Relaxed surfaces of MnPt2Si (Pnma)

Miller indices refer to the conventional cell with roughly a = 6.7 Å, b = 7.0 Å, c = 5.2 Å. A slab's termination, or an adsorbate's site, needn't be the most stable one. Unless it was free, the lattice is the bulk crystal's, which may come from another functional.

A (100) slab (8 Mn, 16 Pt and 8 Si atoms, net moment 34.9 μB), relaxed in r2SCAN:
32
Lattice="5.4529 0 0 0 6.9432 0 0 0 26.8875" pbc="T T F"
Mn 1.665 5.207 7.457
Si 0.706 1.736 7.951
Pt 5.181 3.775 8.489
Pt 5.181 6.64 8.489
Pt 2.454 0.345 8.836
Pt 2.454 3.126 8.836
Si 3.517 5.207 9.454
Mn 4.537 1.736 10.178
Mn 1.002 5.207 10.406
Si 2.013 1.736 10.897
Pt 3.165 3.808 11.531
Pt 3.165 6.607 11.531
Pt 0.439 0.337 12.121
Pt 0.439 3.135 12.121
Si 4.761 5.207 12.725
Mn 3.575 1.736 13.315
Mn 1.878 5.207 13.573
Si 0.692 1.736 14.162
Pt 5.014 3.809 14.766
Pt 5.014 6.606 14.766
Pt 2.288 0.337 15.357
Pt 2.288 3.135 15.357
Si 3.44 5.207 15.991
Mn 4.451 1.736 16.481
Mn 0.916 5.207 16.709
Si 1.936 1.736 17.434
Pt 2.999 3.817 18.052
Pt 2.999 6.598 18.052
Pt 0.272 0.303 18.398
Pt 0.272 3.168 18.398
Si 4.747 5.207 18.937
Mn 3.788 1.736 19.431

A (100) slab (8 Mn, 16 Pt and 8 Si atoms, net moment 34.7 μB), relaxed in r2SCAN:
32
Lattice="5.4529 0 0 0 6.9432 0 0 0 27.4141" pbc="T T F"
Mn 3.749 1.736 7.534
Si 0.768 1.736 7.962
Pt 5.085 3.746 8.734
Pt 5.085 6.669 8.734
Pt 2.302 0.299 9.148
Pt 2.302 3.172 9.148
Si 3.455 5.207 9.691
Mn 4.607 1.736 10.444
Mn 0.947 5.207 10.626
Si 2.027 1.736 11.16
Pt 3.162 3.811 11.796
Pt 3.162 6.603 11.796
Pt 0.451 0.336 12.399
Pt 0.451 3.136 12.399
Si 4.768 5.207 12.973
Mn 3.576 1.736 13.575
Mn 1.877 5.207 13.839
Si 0.685 1.736 14.441
Pt 5.002 3.807 15.015
Pt 5.002 6.608 15.015
Pt 2.291 0.34 15.618
Pt 2.291 3.132 15.618
Si 3.426 5.207 16.254
Mn 4.506 1.736 16.788
Mn 0.846 5.207 16.971
Si 1.998 1.736 17.723
Pt 3.151 3.771 18.266
Pt 3.151 6.644 18.266
Pt 0.368 0.275 18.68
Pt 0.368 3.197 18.68
Si 4.685 5.207 19.452
Mn 1.703 5.207 19.88

A (101) slab (12 Mn, 24 Pt and 12 Si atoms, net moment 52.4 μB), relaxed in r2SCAN:
48
Lattice="6.9432 0 0 0 8.435 0 0 0 25.5692" pbc="T T F"
Mn 5.207 8.433 7.273
Mn 1.736 4.073 7.501
Pt 3.832 6.143 7.553
Pt 6.583 6.143 7.553
Si 1.736 1.395 7.736
Pt 3.82 2.398 8.062
Pt 6.594 2.398 8.062
Si 5.207 4.342 8.192
Si 1.736 6.394 8.692
Pt 0.351 8.344 9.144
Pt 3.12 8.344 9.144
Si 5.207 1.071 9.645
Pt 0.328 4.592 9.801
Pt 3.143 4.592 9.801
Mn 5.207 6.577 9.97
Mn 1.736 2.263 10.235
Mn 5.207 3.533 11.223
Mn 1.736 7.524 11.42
Pt 3.808 1.141 11.629
Pt 6.607 1.141 11.629
Si 1.736 4.717 11.774
Pt 3.81 5.872 12.264
Pt 6.605 5.872 12.264
Si 5.207 7.817 12.679
Si 1.736 1.373 12.89
Pt 0.338 3.319 13.306
Pt 3.133 3.319 13.306
Si 5.207 4.474 13.795
Pt 0.336 8.049 13.941
Pt 3.136 8.049 13.941
Mn 5.207 1.666 14.149
Mn 1.736 5.658 14.347
Mn 5.207 6.928 15.334
Mn 1.736 2.614 15.599
Pt 3.8 4.599 15.768
Pt 6.615 4.599 15.768
Si 1.736 8.119 15.924
Pt 3.823 0.847 16.426
Pt 6.592 0.847 16.426
Si 5.207 2.796 16.877
Si 1.736 4.849 17.377
Pt 0.349 6.792 17.507
Pt 3.123 6.792 17.507
Si 5.207 7.796 17.833
Pt 0.36 3.048 18.017
Pt 3.111 3.048 18.017
Mn 5.207 5.118 18.068
Mn 1.736 0.757 18.296

A (001) slab (8 Mn, 16 Pt and 8 Si atoms, net moment 35.3 μB), relaxed in r2SCAN:
32
Lattice="6.4354 0 0 0 6.9432 0 0 0 24.2444" pbc="T T F"
Si 0.653 5.207 7.392
Mn 3.445 1.736 7.489
Pt 5.126 3.838 7.767
Pt 5.126 6.577 7.767
Pt 1.361 0.331 8.356
Pt 1.361 3.141 8.356
Si 5.804 1.736 8.672
Mn 3.083 5.207 8.828
Mn 6.269 5.207 9.965
Si 2.453 1.736 10.06
Pt 4.529 0.354 10.384
Pt 4.529 3.118 10.384
Pt 1.871 3.818 11.149
Pt 1.871 6.596 11.149
Si 3.904 5.207 11.456
Mn 0.098 1.736 11.649
Mn 3.315 1.736 12.596
Si 0.687 5.207 12.788
Pt 5.089 3.818 13.096
Pt 5.089 6.596 13.096
Pt 1.311 0.354 13.86
Pt 1.311 3.118 13.86
Si 5.671 1.736 14.184
Mn 3.051 5.207 14.28
Mn 6.3 5.207 15.416
Si 2.586 1.736 15.572
Pt 4.579 0.331 15.888
Pt 4.579 3.141 15.888
Pt 1.908 3.838 16.477
Pt 1.908 6.577 16.477
Mn 0.227 1.736 16.755
Si 3.87 5.207 16.852
